Relaxed crystal structures

V2GeAs (P21/m), relaxed in r2SCAN:
{"group": "P2_1/m", "cell": {"a": 5.888, "b": 3.34, "c": 6.491, "beta": 90.07}, "sites": [["V", "2e", 0.0038, 0.25, 0.1877], ["V", "2e", 0.503, 0.25, 0.2971], ["Ge", "2e", 0.1857, 0.25, 0.5632], ["As", "2e", 0.7047, 0.25, 0.9265]]}

TiVAs2 (P21/m), no spin, relaxed in r2SCAN:
{"group": "P2_1/m", "cell": {"a": 5.996, "b": 3.521, "c": 6.236, "beta": 89.47}, "sites": [["V", "2e", 0.0019, 0.25, 0.1986], ["Ti", "2e", 0.5053, 0.25, 0.2809], ["As", "2e", 0.2078, 0.25, 0.5771], ["As", "2e", 0.7311, 0.25, 0.9124]]}

TiVAs2 (P21/m), relaxed in PBEsol:
{"group": "P2_1/m", "cell": {"a": 6.008, "b": 3.39, "c": 6.231, "beta": 89.55}, "sites": [["V", "2e", 0.0027, 0.25, 0.1919], ["Ti", "2e", 0.5066, 0.25, 0.2939], ["As", "2e", 0.1967, 0.25, 0.5713], ["As", "2e", 0.7222, 0.25, 0.9176]]}

LiVCoGe (F-43m), relaxed in r2SCAN:
{"group": "F-43m", "cell": {"a": 5.742}, "sites": [["Ge", "4a", 0, 0, 0], ["V", "4b", 0.5, 0.5, 0.5], ["Co", "4c", 0.25, 0.25, 0.25], ["Li", "4d", 0.75, 0.75, 0.75]]}

LaV3Sb4 (Cm), relaxed in r2SCAN:
{"group": "Cm", "cell": {"a": 5.84, "b": 24.326, "c": 5.777, "beta": 119.98}, "sites": [["La", "4b", 0, 0.1946, 0], ["V", "4b", 0.0032, 0.0922, 0.4819], ["V", "4b", 0.0096, 0.4119, 0.0128], ["V", "4b", 0.4904, 0.0915, 0.5029], ["Sb", "2a", 0.3297, 0, 0.6656], ["Sb", "2a", 0.6734, 0, 0.3483], ["Sb", "4b", 0.0018, 0.0639, 0.9936], ["Sb", "4b", 0.1633, 0.3185, 0.3293], ["Sb", "4b", 0.3425, 0.1817, 0.691]]}

LiV7As8 (C2/m), relaxed in r2SCAN:
{"group": "C2/m", "cell": {"a": 12.356, "b": 6.919, "c": 6.15, "beta": 90.24}, "sites": [["Li", "2a", 0, 0, 0], ["V", "2b", 0, 0.5, 0], ["V", "4f", 0.25, 0.25, 0.5], ["V", "4h", 0, 0.2543, 0.5], ["V", "4i", 0.2471, 0, 0.0013], ["As", "4i", 0.1249, 0, 0.336], ["As", "4i", 0.3747, 0, 0.6692], ["As", "8j", 0.1275, 0.2529, 0.8308]]}

V2CrAl (F-43m), relaxed in r2SCAN:
{"group": "F-43m", "cell": {"a": 6.097}, "sites": [["Al", "4a", 0, 0, 0], ["V", "4b", 0.5, 0.5, 0.5], ["Cr", "4c", 0.25, 0.25, 0.25], ["V", "4d", 0.75, 0.75, 0.75]]}

V2Sn (I4/mmm), relaxed in r2SCAN:
{"group": "I4/mmm", "cell": {"a": 3.343, "c": 8.827}, "sites": [["Sn", "2a", 0, 0, 0], ["V", "4e", 0, 0, 0.3207]]}

V5GaSb2 (I4/mcm), relaxed in r2SCAN:
{"group": "I4/mcm", "cell": {"a": 10.224, "c": 4.992}, "sites": [["V", "4b", 0, 0.5, 0.25], ["V", "16k", 0.0757, 0.2204, 0], ["Ga", "4a", 0, 0, 0.25], ["Sb", "8h", 0.1648, 0.6648, 0]]}

V3Cr2GaSn2 (I4/m), relaxed in r2SCAN:
{"group": "I4/m", "cell": {"a": 10.29, "c": 4.947}, "sites": [["V", "4d", 0, 0.5, 0.25], ["V", "8h", 0.0721, 0.2247, 0], ["Cr", "8h", 0.2783, 0.4254, 0], ["Ga", "4e", 0, 0, 0.2513], ["Sn", "8h", 0.168, 0.6645, 0]]}

V5Sn2Sb (I4/mcm), relaxed in r2SCAN:
{"group": "I4/mcm", "cell": {"a": 10.382, "c": 5.322}, "sites": [["V", "4b", 0, 0.5, 0.25], ["V", "16k", 0.0778, 0.2337, 0], ["Sb", "4a", 0, 0, 0.25], ["Sn", "8h", 0.1643, 0.6643, 0]]}
